Relaxed structures from a DFT study of these cases:
- H2 adsorbed on amorphous Si3N4 with 4.3 NH2 and 4.3 NH per nm², carrying the product of N-H* + WF6 → N-WF5* + HF
- the reaction WF5* + H2 → WHF4* + HF on amorphous Si3N4 with 4.3 NH2 and 4.3 NH per nm², carrying the product of N-H* + WF6 → N-WF5* + HF

They can include metastable forms and reference structures, such as a clean host or a free molecule. Learned potentials proposed many of the starting structures, and made any amorphous part.

A slab (F5H29N46Si31W), relaxed in r2SCAN+rVV10 with the first 39 atoms held:
112
Lattice="10.7284 0 0 0.5929 10.8538 0 0 0 27.5" pbc="T T F"
H 2.188 4.547 6
H 5.754 2.33 6.18
H 10.494 4.26 6.169
H 3.997 7.335 6.398
H 6.981 8.052 6.418
H 3.483 2.948 6.589
H 6.258 10.457 6.727
H 5.228 4.858 6.786
Si 1.007 4.578 6.898
H 1.956 8.568 7.009
H 10.335 1.802 7.178
N 3.734 6.919 7.282
Si 5.192 1.868 7.478
N 3.711 2.662 7.536
N 8.811 6.255 7.483
H 2.967 10.382 7.474
N 5.474 0.144 7.553
H 8.732 0.884 7.606
H 11.187 8.916 7.608
N 0.959 6.191 7.706
Si 7.428 7.49 7.714
N 8.138 0.096 7.828
Si 4.791 5.75 7.882
Si 2.231 7.385 7.867
N 10.335 8.554 8.019
N 1.193 3.546 8.276
Si 10.277 6.88 8.401
N 3.258 10.443 8.433
Si 10.619 2.415 8.501
N 6.178 6.616 8.522
Si 6.696 0.455 8.708
N 6.376 2.136 8.84
Si 2.89 3.427 8.774
Si 9.291 9.658 8.783
Si 8.696 4.95 8.914
N 7.897 8.588 8.904
N 9.094 3.269 8.985
N 3.942 4.813 9.137
N 2.371 7.853 9.543
Si 2.26 0.794 9.616
N 0.538 1.14 9.563
Si 3.487 9.263 9.631
Si 7.495 3.03 9.843
N 9.808 5.958 9.79
N 7.275 4.743 9.893
N 3.078 2.262 9.996
N 4.978 8.626 10.001
Si 6.637 8.916 10.041
Si 6.423 6.204 10.216
N 7.098 10.531 10.342
N 9.639 10.52 10.316
Si 3.925 5.101 10.819
N 3.426 10.56 10.806
Si 10.52 0.266 10.899
Si 1.958 7.083 11.099
N 7.037 7.589 11.098
N 2.29 5.347 11.249
N 5.009 6.289 11.24
N 7.785 2.466 11.465
Si 10.024 5.758 11.456
Si 8.417 10.335 11.512
Si 3.663 2.445 11.616
N 4.628 3.799 11.606
Si 4.695 7.946 11.621
N 0.961 9.676 11.601
N 11.11 7.052 11.782
N 10.524 4.128 11.864
N 3.026 7.994 12.145
N 4.74 1.268 12.238
N 10.477 1.359 12.267
Si 9.417 2.762 12.3
Si 1.461 4.231 12.321
Si 4.374 10.707 12.265
Si 10.627 8.588 12.435
N 8.948 8.859 12.375
H 5.066 4.039 12.49
N 8.723 6.029 12.524
Si 6.446 1.777 12.557
N 2.216 2.702 12.562
Si 7.899 7.509 12.558
N 5.258 9.279 12.588
Si 2.136 9.374 12.845
N 7.38 0.388 12.896
Si 1.262 1.402 13.238
H 8.552 5.304 13.214
N 2.937 10.84 13.308
H 5.746 9.117 13.464
H 1.093 5.99 13.747
H 7.873 10.685 13.732
N 6.187 2.843 13.858
N 8.994 3.225 13.915
N 1.595 5.107 13.896
N 0.846 8.838 13.875
N 6.995 7.619 14.029
H 6.852 3.53 14.172
H 6.288 6.913 14.208
F 4.273 5.615 14.326
H 8.481 2.522 14.436
H 5.336 2.805 14.395
H 9.842 3.412 14.444
H 0.936 8.239 14.681
N 0.755 1.856 14.813
H 7.551 7.734 14.866
F 3.345 3.356 15.11
H 10.734 1.29 15.19
H 9.734 6.291 15.253
W 2.79 5.106 15.374
H 1.493 1.917 15.503
F 2.233 6.853 15.685
H 10.054 6.391 15.918
F 1.605 4.45 16.645
F 3.985 5.407 16.806

A slab (F5H29N46Si31W), relaxed in r2SCAN+rVV10 with the first 39 atoms held:
112
Lattice="10.7284 0 0 0.5929 10.8538 0 0 0 27.5" pbc="T T F"
H 2.188 4.547 6
H 5.754 2.33 6.18
H 10.494 4.26 6.169
H 3.997 7.335 6.398
H 6.981 8.052 6.418
H 3.483 2.948 6.589
H 6.258 10.457 6.727
H 5.228 4.858 6.786
Si 1.007 4.578 6.898
H 1.956 8.568 7.009
H 10.335 1.802 7.178
N 3.734 6.919 7.282
Si 5.192 1.868 7.478
N 3.711 2.662 7.536
N 8.811 6.255 7.483
H 2.967 10.382 7.474
N 5.474 0.144 7.553
H 8.732 0.884 7.606
H 11.187 8.916 7.608
N 0.959 6.191 7.706
Si 7.428 7.49 7.714
N 8.138 0.096 7.828
Si 4.791 5.75 7.882
Si 2.231 7.385 7.867
N 10.335 8.554 8.019
N 1.193 3.546 8.276
Si 10.277 6.88 8.401
N 3.258 10.443 8.433
Si 10.619 2.415 8.501
N 6.178 6.616 8.522
Si 6.696 0.455 8.708
N 6.376 2.136 8.84
Si 2.89 3.427 8.774
Si 9.291 9.658 8.783
Si 8.696 4.95 8.914
N 7.897 8.588 8.904
N 9.094 3.269 8.985
N 3.942 4.813 9.137
N 2.371 7.853 9.543
Si 2.261 0.794 9.616
N 0.539 1.14 9.562
Si 3.488 9.263 9.63
Si 7.495 3.03 9.842
N 9.806 5.959 9.79
N 7.275 4.743 9.893
N 3.078 2.262 9.996
N 4.978 8.624 9.999
Si 6.637 8.917 10.041
Si 6.424 6.204 10.217
N 7.099 10.531 10.342
N 9.64 10.522 10.315
Si 3.926 5.1 10.819
N 3.429 10.56 10.805
Si 10.521 0.266 10.897
Si 1.959 7.083 11.099
N 7.036 7.59 11.101
N 5.009 6.289 11.241
N 2.29 5.346 11.253
N 7.785 2.465 11.464
Si 10.022 5.758 11.455
Si 8.418 10.338 11.511
Si 3.662 2.446 11.617
N 4.628 3.799 11.607
Si 4.696 7.946 11.621
N 0.964 9.676 11.599
N 11.11 7.052 11.781
N 10.521 4.127 11.859
N 3.027 7.995 12.144
N 4.74 1.269 12.239
N 10.477 1.358 12.266
Si 9.416 2.761 12.299
Si 1.457 4.229 12.319
Si 4.374 10.707 12.265
Si 10.629 8.589 12.433
N 8.952 8.861 12.371
H 5.07 4.037 12.489
N 8.722 6.029 12.524
Si 6.446 1.778 12.557
N 2.215 2.703 12.562
Si 7.903 7.512 12.558
N 5.256 9.28 12.588
Si 2.137 9.374 12.844
N 7.379 0.388 12.896
Si 1.262 1.401 13.237
H 8.571 5.319 13.235
N 2.937 10.841 13.306
H 5.779 9.122 13.444
H 1.06 5.984 13.74
H 7.874 10.685 13.733
N 6.19 2.848 13.854
N 8.997 3.22 13.915
N 1.562 5.103 13.9
N 0.847 8.838 13.873
N 7.007 7.643 14.031
H 6.863 3.526 14.171
H 6.297 6.948 14.237
H 8.488 2.512 14.434
H 5.343 2.81 14.397
H 9.849 3.4 14.442
F 4.211 5.672 14.364
H 0.943 8.24 14.68
N 0.755 1.854 14.811
H 7.562 7.795 14.863
F 3.367 3.375 15.098
H 10.734 1.289 15.191
W 2.74 5.096 15.39
H 1.491 1.922 15.502
H 4.304 8.878 15.455
F 2.059 6.793 15.746
H 4.192 8.403 16.016
F 1.598 4.328 16.637
F 3.896 5.478 16.832

A slab (F5H27N46Si31W), relaxed in r2SCAN+rVV10 with the first 39 atoms held:
110
Lattice="10.7284 0 0 0.5929 10.8538 0 0 0 27.5" pbc="T T F"
H 2.188 4.547 6
H 5.754 2.33 6.18
H 10.494 4.26 6.169
H 3.997 7.335 6.398
H 6.981 8.052 6.418
H 3.483 2.948 6.589
H 6.258 10.457 6.727
H 5.228 4.858 6.786
Si 1.007 4.578 6.898
H 1.956 8.568 7.009
H 10.335 1.802 7.178
N 3.734 6.919 7.282
Si 5.192 1.868 7.478
N 3.711 2.662 7.536
N 8.811 6.255 7.483
H 2.967 10.382 7.474
N 5.474 0.144 7.553
H 8.732 0.884 7.606
H 11.187 8.916 7.608
N 0.959 6.191 7.706
Si 7.428 7.49 7.714
N 8.138 0.096 7.828
Si 4.791 5.75 7.882
Si 2.231 7.385 7.867
N 10.335 8.554 8.019
N 1.193 3.546 8.276
Si 10.277 6.88 8.401
N 3.258 10.443 8.433
Si 10.619 2.415 8.501
N 6.178 6.616 8.522
Si 6.696 0.455 8.708
N 6.376 2.136 8.84
Si 2.89 3.427 8.774
Si 9.291 9.658 8.783
Si 8.696 4.95 8.914
N 7.897 8.588 8.904
N 9.094 3.269 8.985
N 3.942 4.813 9.137
N 2.371 7.853 9.543
Si 2.26 0.794 9.616
N 0.538 1.139 9.562
Si 3.488 9.263 9.63
Si 7.495 3.03 9.842
N 9.807 5.958 9.79
N 7.275 4.742 9.892
N 3.078 2.261 9.996
N 4.978 8.625 10.002
Si 6.637 8.916 10.042
Si 6.424 6.203 10.217
N 7.098 10.53 10.342
N 9.639 10.521 10.316
Si 3.926 5.101 10.819
N 3.426 10.56 10.806
Si 10.521 0.266 10.898
Si 1.958 7.083 11.099
N 7.039 7.588 11.098
N 2.29 5.346 11.249
N 5.009 6.29 11.24
N 7.785 2.466 11.465
Si 10.023 5.758 11.456
Si 8.417 10.337 11.512
Si 3.662 2.446 11.617
N 4.628 3.799 11.606
Si 4.694 7.946 11.621
N 0.962 9.676 11.6
N 11.109 7.053 11.782
N 10.523 4.128 11.864
N 3.025 7.993 12.146
N 4.739 1.268 12.238
N 10.478 1.358 12.266
Si 9.416 2.762 12.3
Si 1.46 4.231 12.32
Si 4.374 10.707 12.265
Si 10.626 8.589 12.434
N 8.948 8.861 12.376
H 5.067 4.038 12.49
N 8.721 6.028 12.523
Si 6.446 1.778 12.556
N 2.215 2.703 12.562
Si 7.901 7.509 12.558
N 5.258 9.279 12.588
Si 2.135 9.374 12.844
N 7.38 0.39 12.897
Si 1.262 1.402 13.238
H 8.572 5.318 13.234
N 2.937 10.84 13.307
H 5.741 9.115 13.465
H 1.09 5.995 13.74
H 7.869 10.684 13.731
N 6.188 2.846 13.855
N 8.995 3.219 13.917
N 1.59 5.111 13.896
N 0.845 8.838 13.874
N 6.999 7.622 14.031
H 6.857 3.529 14.171
H 6.306 6.906 14.221
F 4.267 5.613 14.313
H 8.483 2.513 14.434
H 5.339 2.808 14.396
H 9.846 3.398 14.446
H 0.94 8.243 14.682
N 0.756 1.855 14.814
H 7.555 7.762 14.865
F 3.352 3.36 15.107
H 10.736 1.288 15.192
W 2.79 5.107 15.37
H 1.496 1.913 15.502
F 2.221 6.85 15.684
F 1.62 4.438 16.647
F 3.987 5.429 16.794

A slab (F4H28N46Si31W), relaxed in r2SCAN+rVV10 with the first 39 atoms held:
110
Lattice="10.7284 0 0 0.5929 10.8538 0 0 0 27.5" pbc="T T F"
H 2.188 4.547 6
H 5.754 2.33 6.18
H 10.494 4.26 6.169
H 3.997 7.335 6.398
H 6.981 8.052 6.418
H 3.483 2.948 6.589
H 6.258 10.457 6.727
H 5.228 4.858 6.786
Si 1.007 4.578 6.898
H 1.956 8.568 7.009
H 10.335 1.802 7.178
N 3.734 6.919 7.282
Si 5.192 1.868 7.478
N 3.711 2.662 7.536
N 8.811 6.255 7.483
H 2.967 10.382 7.474
N 5.474 0.144 7.553
H 8.732 0.884 7.606
H 11.187 8.916 7.608
N 0.959 6.191 7.706
Si 7.428 7.49 7.714
N 8.138 0.096 7.828
Si 4.791 5.75 7.882
Si 2.231 7.385 7.867
N 10.335 8.554 8.019
N 1.193 3.546 8.276
Si 10.277 6.88 8.401
N 3.258 10.443 8.433
Si 10.619 2.415 8.501
N 6.178 6.616 8.522
Si 6.696 0.455 8.708
N 6.376 2.136 8.84
Si 2.89 3.427 8.774
Si 9.291 9.658 8.783
Si 8.696 4.95 8.914
N 7.897 8.588 8.904
N 9.094 3.269 8.985
N 3.942 4.813 9.137
N 2.371 7.853 9.543
Si 2.258 0.792 9.616
N 0.537 1.135 9.557
Si 3.489 9.261 9.629
Si 7.495 3.031 9.841
N 9.806 5.955 9.785
N 7.277 4.743 9.895
N 3.063 2.265 10.004
N 4.981 8.624 10.005
Si 6.641 8.915 10.045
Si 6.426 6.204 10.216
N 7.101 10.53 10.344
N 9.643 10.52 10.319
Si 3.935 5.096 10.82
N 3.43 10.559 10.804
Si 10.527 0.265 10.898
Si 1.962 7.082 11.105
N 7.048 7.584 11.098
N 5.015 6.288 11.247
N 2.307 5.348 11.279
Si 10.032 5.76 11.447
N 7.789 2.467 11.463
Si 8.421 10.337 11.514
Si 3.668 2.454 11.616
N 4.671 3.781 11.559
Si 4.694 7.946 11.623
N 0.969 9.681 11.607
N 11.104 7.067 11.747
N 10.526 4.124 11.844
N 4.74 1.27 12.241
N 3.029 7.994 12.153
N 10.5 1.367 12.261
Si 9.425 2.764 12.287
Si 1.454 4.256 12.344
Si 4.377 10.707 12.261
Si 10.633 8.586 12.429
N 8.952 8.864 12.382
H 5.082 4.031 12.452
N 8.746 6.035 12.537
Si 6.447 1.78 12.551
N 2.247 2.736 12.609
Si 7.91 7.51 12.558
N 5.265 9.28 12.586
N 7.384 0.394 12.897
Si 2.138 9.376 12.853
Si 1.279 1.414 13.235
H 8.557 5.301 13.213
N 2.943 10.846 13.307
H 5.725 9.115 13.475
H 7.866 10.687 13.729
N 6.192 2.843 13.861
N 9.007 3.203 13.913
N 1.376 5.098 13.931
F 3.82 5.186 13.904
N 0.846 8.837 13.876
N 7.003 7.618 14.031
H 0.429 5.406 14.149
H 6.844 3.549 14.161
H 6.319 6.894 14.221
H 8.445 2.507 14.393
H 5.321 2.85 14.365
H 9.868 3.273 14.455
H 0.916 8.237 14.684
N 0.764 1.85 14.82
H 7.561 7.756 14.864
H 0.093 1.204 15.219
W 2.611 5.623 15.274
H 1.52 1.966 15.484
F 3.314 7.345 15.521
F 1.133 6.485 16.039
H 1.943 4.404 16.238
F 4.07 4.947 16.255

A slab (F5H27N46Si31W), relaxed in r2SCAN+rVV10 with the first 39 atoms held:
110
Lattice="10.7284 0 0 0.5929 10.8538 0 0 0 27.5" pbc="T T F"
H 2.188 4.547 6
H 5.754 2.33 6.18
H 10.494 4.26 6.169
H 3.997 7.335 6.398
H 6.981 8.052 6.418
H 3.483 2.948 6.589
H 6.258 10.457 6.727
H 5.228 4.858 6.786
Si 1.007 4.578 6.898
H 1.956 8.568 7.009
H 10.335 1.802 7.178
N 3.734 6.919 7.282
Si 5.192 1.868 7.478
N 3.711 2.662 7.536
N 8.811 6.255 7.483
H 2.967 10.382 7.474
N 5.474 0.144 7.553
H 8.732 0.884 7.606
H 11.187 8.916 7.608
N 0.959 6.191 7.706
Si 7.428 7.49 7.714
N 8.138 0.096 7.828
Si 4.791 5.75 7.882
Si 2.231 7.385 7.867
N 10.335 8.554 8.019
N 1.193 3.546 8.276
Si 10.277 6.88 8.401
N 3.258 10.443 8.433
Si 10.619 2.415 8.501
N 6.178 6.616 8.522
Si 6.696 0.455 8.708
N 6.376 2.136 8.84
Si 2.89 3.427 8.774
Si 9.291 9.658 8.783
Si 8.696 4.95 8.914
N 7.897 8.588 8.904
N 9.094 3.269 8.985
N 3.942 4.813 9.137
N 2.371 7.853 9.543
Si 2.26 0.794 9.616
N 0.538 1.14 9.562
Si 3.488 9.263 9.63
Si 7.495 3.03 9.843
N 9.807 5.958 9.79
N 7.275 4.743 9.892
N 3.078 2.261 9.996
N 4.978 8.626 10.001
Si 6.637 8.916 10.042
Si 6.424 6.203 10.217
N 7.098 10.531 10.342
N 9.639 10.521 10.316
Si 3.925 5.1 10.819
N 3.426 10.56 10.806
Si 10.52 0.267 10.898
Si 1.958 7.082 11.099
N 7.038 7.588 11.099
N 2.29 5.346 11.25
N 5.009 6.289 11.24
N 7.785 2.465 11.465
Si 10.023 5.758 11.456
Si 8.417 10.337 11.512
Si 3.662 2.446 11.617
N 4.628 3.799 11.606
Si 4.694 7.946 11.621
N 0.962 9.676 11.6
N 11.109 7.052 11.782
N 10.522 4.128 11.862
N 3.025 7.994 12.145
N 4.739 1.268 12.238
N 10.477 1.358 12.267
Si 9.416 2.762 12.3
Si 1.459 4.231 12.321
Si 4.373 10.707 12.265
Si 10.626 8.589 12.434
N 8.948 8.86 12.375
H 5.067 4.038 12.49
N 8.722 6.028 12.524
Si 6.445 1.778 12.557
N 2.215 2.702 12.562
Si 7.9 7.509 12.558
N 5.257 9.279 12.588
Si 2.135 9.375 12.844
N 7.379 0.389 12.897
Si 1.262 1.402 13.238
H 8.571 5.318 13.233
N 2.937 10.84 13.307
H 5.744 9.116 13.464
H 1.092 5.995 13.738
H 7.869 10.684 13.731
N 6.189 2.846 13.855
N 8.995 3.221 13.916
N 1.586 5.108 13.896
N 0.845 8.839 13.874
N 6.998 7.623 14.03
H 6.857 3.53 14.169
H 6.297 6.913 14.216
F 4.257 5.622 14.327
H 8.485 2.516 14.435
H 5.339 2.81 14.395
H 9.846 3.404 14.444
H 0.94 8.242 14.681
N 0.756 1.854 14.813
H 7.556 7.75 14.865
F 3.351 3.359 15.103
H 10.734 1.288 15.19
W 2.779 5.102 15.376
H 1.494 1.914 15.503
F 2.196 6.839 15.695
F 1.609 4.415 16.644
F 3.969 5.426 16.806

A slab (F4H28N46Si31W), relaxed in r2SCAN+rVV10 with the first 39 atoms held:
110
Lattice="10.7284 0 0 0.5929 10.8538 0 0 0 27.5" pbc="T T F"
H 2.188 4.547 6
H 5.754 2.33 6.18
H 10.494 4.26 6.169
H 3.997 7.335 6.398
H 6.981 8.052 6.418
H 3.483 2.948 6.589
H 6.258 10.457 6.727
H 5.228 4.858 6.786
Si 1.007 4.578 6.898
H 1.956 8.568 7.009
H 10.335 1.802 7.178
N 3.734 6.919 7.282
Si 5.192 1.868 7.478
N 3.711 2.662 7.536
N 8.811 6.255 7.483
H 2.967 10.382 7.474
N 5.474 0.144 7.553
H 8.732 0.884 7.606
H 11.187 8.916 7.608
N 0.959 6.191 7.706
Si 7.428 7.49 7.714
N 8.138 0.096 7.828
Si 4.791 5.75 7.882
Si 2.231 7.385 7.867
N 10.335 8.554 8.019
N 1.193 3.546 8.276
Si 10.277 6.88 8.401
N 3.258 10.443 8.433
Si 10.619 2.415 8.501
N 6.178 6.616 8.522
Si 6.696 0.455 8.708
N 6.376 2.136 8.84
Si 2.89 3.427 8.774
Si 9.291 9.658 8.783
Si 8.696 4.95 8.914
N 7.897 8.588 8.904
N 9.094 3.269 8.985
N 3.942 4.813 9.137
N 2.371 7.853 9.543
Si 2.259 0.793 9.616
N 0.538 1.137 9.56
Si 3.488 9.262 9.63
Si 7.494 3.031 9.841
N 9.807 5.953 9.785
N 7.275 4.743 9.893
N 3.068 2.265 10.002
N 4.981 8.627 10.003
Si 6.64 8.916 10.044
Si 6.427 6.205 10.216
N 7.103 10.531 10.343
N 9.645 10.519 10.319
Si 3.936 5.098 10.819
N 3.428 10.561 10.805
Si 10.527 0.266 10.902
Si 1.961 7.086 11.105
N 7.047 7.587 11.097
N 5.015 6.29 11.244
N 2.315 5.353 11.296
Si 10.031 5.763 11.448
N 7.785 2.47 11.465
Si 8.422 10.332 11.514
Si 3.669 2.452 11.616
N 4.663 3.787 11.577
Si 4.694 7.949 11.621
N 0.966 9.684 11.617
N 11.104 7.068 11.741
N 10.524 4.125 11.844
N 3.029 7.999 12.146
N 4.738 1.267 12.237
N 10.497 1.369 12.265
Si 9.419 2.762 12.292
Si 1.45 4.251 12.335
Si 4.372 10.706 12.264
Si 10.634 8.582 12.434
N 8.953 8.861 12.383
H 5.07 4.045 12.469
N 8.738 6.031 12.529
Si 6.444 1.774 12.552
N 2.244 2.733 12.596
Si 7.908 7.509 12.557
N 5.263 9.281 12.586
N 7.382 0.389 12.894
Si 2.135 9.371 12.861
Si 1.279 1.417 13.238
H 8.574 5.308 13.223
N 2.938 10.845 13.311
H 5.73 9.119 13.473
H 7.881 10.691 13.734
N 6.19 2.813 13.883
N 9.004 3.202 13.917
N 0.849 8.815 13.882
N 1.357 5.054 13.956
N 6.996 7.612 14.027
H 6.796 3.576 14.136
F 4.245 5.306 14.162
H 6.283 6.909 14.188
H 5.293 2.841 14.341
H 0.4 5.184 14.275
H 8.395 2.539 14.384
H 9.865 3.207 14.466
H 0.934 8.165 14.651
N 0.779 1.879 14.822
H 7.552 7.708 14.866
W 2.699 5.522 15.206
F 3.316 7.275 15.175
H 0.151 1.215 15.26
H 1.553 2.054 15.452
F 3.076 3.749 15.659
F 1.128 6.343 15.964
H 2.826 5.551 16.895

A slab (F4H28N46Si31W), relaxed in r2SCAN+rVV10 with the first 39 atoms held:
110
Lattice="10.7284 0 0 0.5929 10.8538 0 0 0 27.5" pbc="T T F"
H 2.188 4.547 6
H 5.754 2.33 6.18
H 10.494 4.26 6.169
H 3.997 7.335 6.398
H 6.981 8.052 6.418
H 3.483 2.948 6.589
H 6.258 10.457 6.727
H 5.228 4.858 6.786
Si 1.007 4.578 6.898
H 1.956 8.568 7.009
H 10.335 1.802 7.178
N 3.734 6.919 7.282
Si 5.192 1.868 7.478
N 3.711 2.662 7.536
N 8.811 6.255 7.483
H 2.967 10.382 7.474
N 5.474 0.144 7.553
H 8.732 0.884 7.606
H 11.187 8.916 7.608
N 0.959 6.191 7.706
Si 7.428 7.49 7.714
N 8.138 0.096 7.828
Si 4.791 5.75 7.882
Si 2.231 7.385 7.867
N 10.335 8.554 8.019
N 1.193 3.546 8.276
Si 10.277 6.88 8.401
N 3.258 10.443 8.433
Si 10.619 2.415 8.501
N 6.178 6.616 8.522
Si 6.696 0.455 8.708
N 6.376 2.136 8.84
Si 2.89 3.427 8.774
Si 9.291 9.658 8.783
Si 8.696 4.95 8.914
N 7.897 8.588 8.904
N 9.094 3.269 8.985
N 3.942 4.813 9.137
N 2.371 7.853 9.543
Si 2.26 0.794 9.617
N 0.539 1.14 9.562
Si 3.488 9.263 9.629
Si 7.495 3.03 9.843
N 9.807 5.957 9.789
N 7.275 4.743 9.893
N 3.078 2.262 9.997
N 4.978 8.625 10.002
Si 6.638 8.916 10.042
Si 6.425 6.204 10.216
N 7.098 10.53 10.342
N 9.639 10.523 10.316
Si 3.928 5.1 10.818
N 3.427 10.559 10.805
Si 10.52 0.269 10.897
Si 1.958 7.084 11.101
N 7.04 7.588 11.099
N 5.009 6.29 11.24
N 2.294 5.349 11.258
N 7.785 2.468 11.465
Si 10.024 5.759 11.453
Si 8.416 10.337 11.512
Si 3.665 2.448 11.617
N 4.636 3.798 11.604
Si 4.695 7.947 11.622
N 0.963 9.677 11.596
N 11.106 7.057 11.773
N 10.523 4.128 11.862
N 4.739 1.268 12.236
N 3.026 7.992 12.151
N 10.481 1.36 12.267
Si 9.414 2.762 12.302
Si 1.458 4.233 12.317
Si 4.374 10.708 12.265
Si 10.627 8.591 12.429
N 8.948 8.862 12.375
H 5.049 4.055 12.495
N 8.727 6.03 12.527
Si 6.444 1.778 12.56
N 2.22 2.71 12.566
Si 7.903 7.51 12.559
N 5.257 9.28 12.589
Si 2.133 9.379 12.841
N 7.378 0.389 12.894
Si 1.266 1.409 13.238
H 8.574 5.313 13.231
N 2.936 10.843 13.306
H 5.748 9.116 13.462
H 7.885 10.694 13.737
H 0.892 5.896 13.84
N 6.194 2.819 13.882
N 8.994 3.224 13.915
N 1.547 5.114 13.908
N 0.844 8.843 13.871
N 6.998 7.62 14.03
H 6.817 3.565 14.141
H 6.317 6.892 14.223
H 5.301 2.853 14.347
F 4.407 5.497 14.292
H 8.44 2.543 14.424
H 9.849 3.353 14.452
H 0.93 8.24 14.675
N 0.77 1.872 14.814
H 7.552 7.771 14.863
F 3.38 3.461 15.116
H 0.088 1.257 15.239
W 2.812 5.237 15.311
H 1.534 2.014 15.463
F 1.746 6.69 15.804
H 1.955 4.363 16.493
F 3.84 5.935 16.718
